Relaxed crystal structures

CoRhBi2 (P-3m1), relaxed in r2SCAN+rVV10:
{"group": "P-3m1", "cell": {"a": 4.256, "c": 5.231}, "sites": [["Co", "1a", 0, 0, 0], ["Rh", "1b", 0, 0, 0.5], ["Bi", "2d", "1/3", "2/3", 0.2511]]}

CoRhBi2 (P-3m1), relaxed in OFR2:
{"group": "P-3m1", "cell": {"a": 4.055, "c": 5.453}, "sites": [["Co", "1a", 0, 0, 0], ["Rh", "1b", 0, 0, 0.5], ["Bi", "2d", "1/3", "2/3", 0.2364]]}

FeRh3Bi8 (Cm), relaxed in r2SCAN+rVV10:
{"group": "Cm", "cell": {"a": 11.961, "b": 7.176, "c": 6.839, "beta": 90.12}, "sites": [["Fe", "2a", 0, 0, 0], ["Rh", "2a", 0.4882, 0, 0.9969], ["Rh", "4b", 0.244, 0.2761, 0.4974], ["Bi", "2a", 0.1044, 0, 0.3573], ["Bi", "2a", 0.384, 0, 0.6382], ["Bi", "2a", 0.582, 0, 0.356], ["Bi", "2a", 0.9049, 0, 0.6409], ["Bi", "4b", 0.1446, 0.2565, 0.8536], ["Bi", "4b", 0.3424, 0.2581, 0.1398]]}

CoRh3Bi8 (P1), relaxed in r2SCAN+rVV10:
{"group": "P1", "cell": {"a": 6.884, "b": 6.776, "c": 6.925, "alpha": 90.02, "beta": 117.26, "gamma": 89.94}, "sites": [["Co", "1a", 0.27, 0, 0.282], ["Rh", "1a", 0.7339, 0.002, 0.7194], ["Rh", "1a", 0.7304, 0.4995, 0.2175], ["Rh", "1a", 0.2735, 0.5008, 0.7846], ["Bi", "1a", 0.3472, 0.3501, 0.1713], ["Bi", "1a", 0.6568, 0.6422, 0.8306], ["Bi", "1a", 0.6451, 0.8598, 0.3279], ["Bi", "1a", 0.3449, 0.1404, 0.6599], ["Bi", "1a", 0.1499, 0.6482, 0.368], ["Bi", "1a", 0.8565, 0.3595, 0.631], ["Bi", "1a", 0.8616, 0.1395, 0.1353], ["Bi", "1a", 0.1533, 0.8607, 0.8774]]}

FeRh7Bi16 (P1), relaxed in r2SCAN+rVV10:
{"group": "P1", "cell": {"a": 13.9, "b": 6.833, "c": 6.975, "alpha": 89.95, "beta": 117.67, "gamma": 90.03}, "sites": [["Fe", "1a", 0.1225, -0.0026, 0.2508], ["Rh", "1a", 0.6316, -0.0002, 0.2806], ["Rh", "1a", 0.369, 0.0014, 0.7211], ["Rh", "1a", 0.8739, 0.0006, 0.7368], ["Rh", "1a", 0.3629, 0.4999, 0.2139], ["Rh", "1a", 0.8619, 0.5, 0.2213], ["Rh", "1a", 0.136, 0.4996, 0.7696], ["Rh", "1a", 0.6366, 0.5013, 0.7843], ["Bi", "1a", 0.1705, 0.3558, 0.1543], ["Bi", "1a", 0.6704, 0.3593, 0.17], ["Bi", "1a", 0.3288, 0.6417, 0.8273], ["Bi", "1a", 0.8283, 0.6421, 0.836], ["Bi", "1a", 0.3218, 0.8585, 0.3262], ["Bi", "1a", 0.8249, 0.8575, 0.3401], ["Bi", "1a", 0.1738, 0.1437, 0.6482], ["Bi", "1a", 0.6765, 0.1424, 0.672], ["Bi", "1a", 0.0695, 0.6393, 0.3551], ["Bi", "1a", 0.5717, 0.6429, 0.3696], ["Bi", "1a", 0.4279, 0.3585, 0.6286], ["Bi", "1a", 0.9277, 0.3598, 0.6364], ["Bi", "1a", 0.4239, 0.1408, 0.1296], ["Bi", "1a", 0.9219, 0.1446, 0.14], ["Bi", "1a", 0.0777, 0.8572, 0.8518], ["Bi", "1a", 0.5758, 0.8595, 0.8693]]}

FeRh3Bi12 (R-3), relaxed in r2SCAN+rVV10:
{"group": "R-3", "cell": {"a": 13.655, "c": 8.323}, "sites": [["Fe", "3b", 0, 0, 0.5], ["Rh", "9d", 0.5, 0, 0.5], ["Bi", "18f", 0.1641, -0.006, 0.3325], ["Bi", "18f", 0.0592, -0.2157, 0.1193]]}

TiRh3Bi12 (R-3), relaxed in r2SCAN+rVV10:
{"group": "R-3", "cell": {"a": 13.905, "c": 8.309}, "sites": [["Ti", "3b", 0, 0, 0.5], ["Rh", "9d", 0.5, 0, 0.5], ["Bi", "18f", 0.1716, -0.0062, 0.329], ["Bi", "18f", 0.0574, -0.2148, 0.1193]]}

VRh3Bi12 (R-3), relaxed in r2SCAN+rVV10:
{"group": "R-3", "cell": {"a": 13.839, "c": 8.293}, "sites": [["V", "3b", 0, 0, 0.5], ["Rh", "9d", 0.5, 0, 0.5], ["Bi", "18f", 0.1693, -0.0057, 0.3289], ["Bi", "18f", 0.0586, -0.2161, 0.121]]}

NbRh3Bi12 (R-3), relaxed in r2SCAN:
{"group": "R-3", "cell": {"a": 14.023, "c": 8.357}, "sites": [["Nb", "3b", 0, 0, 0.5], ["Rh", "9d", 0.5, 0, 0.5], ["Bi", "18f", 0.173, -0.0068, 0.3279], ["Bi", "18f", 0.0571, -0.2153, 0.1188]]}

FeRh11Bi36 (P-3), relaxed in r2SCAN+rVV10:
{"group": "P-3", "cell": {"a": 13.654, "c": 8.344}, "sites": [["Fe", "1b", 0, 0, 0.5], ["Rh", "2d", "1/3", "2/3", 0.1664], ["Rh", "3f", 0.5, 0, 0.5], ["Rh", "6g", 0.1665, 0.3329, 0.8333], ["Bi", "6g", 0.1635, -0.006, 0.3323], ["Bi", "6g", 0.8314, 0.3263, 0.6629], ["Bi", "6g", 0.4978, 0.6598, 0.9949], ["Bi", "6g", 0.0598, -0.2154, 0.1197], ["Bi", "6g", 0.7259, 0.1169, 0.4516], ["Bi", "6g", 0.3925, 0.4492, 0.7861]]}

CoRhBi (I-4m2), relaxed in r2SCAN+rVV10:
{"group": "I-4m2", "cell": {"a": 4.223, "c": 6.449}, "sites": [["Co", "2a", 0, 0, 0], ["Rh", "2c", 0, 0.5, 0.25], ["Bi", "2b", 0, 0, 0.5]]}

Co3RhBi4 (P-3m1), relaxed in r2SCAN:
{"group": "P-3m1", "cell": {"a": 4.282, "c": 10.278}, "sites": [["Rh", "1a", 0, 0, 0], ["Co", "2c", 0, 0, 0.26], ["Co", "1b", 0, 0, 0.5], ["Bi", "2d", "1/3", "2/3", 0.1261], ["Bi", "2d", "1/3", "2/3", 0.6218]]}

Co3RhBi4 (P-3m1), relaxed in r2SCAN+rVV10:
{"group": "P-3m1", "cell": {"a": 4.254, "c": 10.234}, "sites": [["Rh", "1a", 0, 0, 0], ["Co", "2c", 0, 0, 0.26], ["Co", "1b", 0, 0, 0.5], ["Bi", "2d", "1/3", "2/3", 0.127], ["Bi", "2d", "1/3", "2/3", 0.6218]]}
